Relaxed structures from a DFT study of S at the Σ5 (210)[001] symmetric tilt grain boundary in bcc Mo

They can include metastable forms and reference structures, such as a clean host or a free molecule. Learned potentials proposed many of the starting structures, and made any amorphous part.

A slab (Mo146), relaxed in r2SCAN with the first 21 atoms held:
146
Lattice="12.6031 0 0 0 7.0453 0 0 0 38.36" pbc="T T F"
Mo 2.376 6.385 17.696
Mo 5.518 6.445 17.735
Mo 8.611 6.407 17.716
Mo 11.773 6.369 17.674
Mo 0.765 4.234 18.107
Mo 3.894 4.19 18.112
Mo 7.087 4.167 18.13
Mo 10.257 4.192 18.113
Mo 11.947 1.785 18.876
Mo 1.913 1.766 19.008
Mo 9.458 1.677 19.153
Mo 4.397 1.759 19.28
Mo 6.964 1.787 19.431
Mo 2.398 4.194 20.187
Mo 5.528 4.236 20.19
Mo 8.638 4.195 20.188
Mo 11.805 4.174 20.171
Mo 0.776 6.447 20.563
Mo 3.915 6.391 20.597
Mo 7.118 6.372 20.633
Mo 10.282 6.41 20.575
Mo 5.483 4.861 6.501
Mo 8.651 4.861 6.497
Mo 0.769 2.693 7.139
Mo 3.973 2.865 7.112
Mo 7.068 2.869 7.061
Mo 10.163 2.867 7.108
Mo 2.329 0.791 7.703
Mo 5.487 0.786 7.722
Mo 8.652 0.784 7.716
Mo 11.81 0.793 7.699
Mo 7.068 5.638 8.321
Mo 3.933 5.656 8.334
Mo 10.203 5.66 8.331
Mo 0.768 5.749 8.42
Mo 2.341 3.552 9.047
Mo 11.796 3.554 9.043
Mo 5.494 3.53 9.12
Mo 8.643 3.529 9.116
Mo 0.768 1.428 9.794
Mo 3.905 1.416 9.778
Mo 7.068 1.397 9.782
Mo 10.233 1.417 9.771
Mo 2.332 6.349 10.459
Mo 5.479 6.35 10.503
Mo 8.656 6.349 10.497
Mo 11.807 6.35 10.455
Mo 0.768 4.24 11.176
Mo 3.912 4.248 11.189
Mo 10.225 4.248 11.18
Mo 7.067 4.25 11.216
Mo 2.347 2.128 11.891
Mo 5.497 2.129 11.915
Mo 8.637 2.127 11.91
Mo 11.792 2.127 11.886
Mo 0.77 0.017 12.575
Mo 3.926 0.021 12.603
Mo 7.066 0.026 12.628
Mo 10.209 0.02 12.59
Mo 2.347 4.964 13.305
Mo 5.496 4.954 13.329
Mo 8.638 4.955 13.322
Mo 11.793 4.964 13.296
Mo 7.067 2.85 14.027
Mo 0.768 2.857 13.96
Mo 3.921 2.855 13.999
Mo 10.214 2.856 13.978
Mo 2.351 0.713 14.714
Mo 5.496 0.711 14.736
Mo 8.633 0.708 14.724
Mo 11.792 0.712 14.699
Mo 0.769 5.675 15.411
Mo 3.923 5.681 15.441
Mo 10.214 5.675 15.427
Mo 7.066 5.685 15.47
Mo 5.486 3.545 16.111
Mo 8.66 3.546 16.103
Mo 2.324 3.555 16.085
Mo 11.808 3.55 16.071
Mo 0.764 1.406 16.666
Mo 10.239 1.411 16.7
Mo 3.875 1.421 16.77
Mo 7.082 1.432 16.865
Mo 11.807 1.435 21.443
Mo 2.417 1.422 21.523
Mo 5.528 1.409 21.633
Mo 8.655 1.415 21.605
Mo 0.802 3.542 22.18
Mo 7.088 3.55 22.226
Mo 3.967 3.557 22.212
Mo 10.234 3.552 22.196
Mo 11.829 5.687 22.836
Mo 2.368 5.682 22.859
Mo 5.521 5.677 22.888
Mo 8.68 5.678 22.877
Mo 0.795 0.711 23.564
Mo 3.939 0.712 23.582
Mo 7.102 0.714 23.604
Mo 10.263 0.71 23.569
Mo 2.369 2.856 24.297
Mo 5.522 2.863 24.341
Mo 8.679 2.859 24.327
Mo 11.828 2.854 24.279
Mo 0.795 4.948 24.959
Mo 3.942 4.964 24.992
Mo 7.101 4.962 24.993
Mo 10.257 4.959 24.981
Mo 2.364 0.029 25.695
Mo 5.521 0.026 25.722
Mo 8.682 0.025 25.715
Mo 11.832 0.029 25.681
Mo 0.796 2.135 26.387
Mo 3.942 2.124 26.401
Mo 7.101 2.132 26.417
Mo 10.257 2.123 26.395
Mo 2.371 4.255 27.1
Mo 5.529 4.255 27.125
Mo 8.672 4.253 27.119
Mo 11.826 4.253 27.092
Mo 0.796 6.348 27.771
Mo 7.1 6.346 27.824
Mo 3.958 6.352 27.829
Mo 10.241 6.35 27.822
Mo 2.376 1.409 28.537
Mo 5.535 1.426 28.535
Mo 8.666 1.425 28.53
Mo 11.822 1.407 28.531
Mo 0.798 3.533 29.183
Mo 3.951 3.527 29.198
Mo 10.248 3.527 29.192
Mo 7.1 3.569 29.246
Mo 2.378 5.656 29.972
Mo 5.527 5.699 29.958
Mo 8.673 5.698 29.954
Mo 11.82 5.655 29.968
Mo 0.797 0.771 30.572
Mo 3.967 0.805 30.61
Mo 7.1 0.768 30.575
Mo 10.231 0.804 30.605
Mo 5.474 2.874 31.192
Mo 8.726 2.873 31.19
Mo 2.351 2.885 31.272
Mo 11.846 2.882 31.269
Mo 3.909 4.893 31.801
Mo 10.29 4.894 31.797
Mo 0.795 4.777 31.854
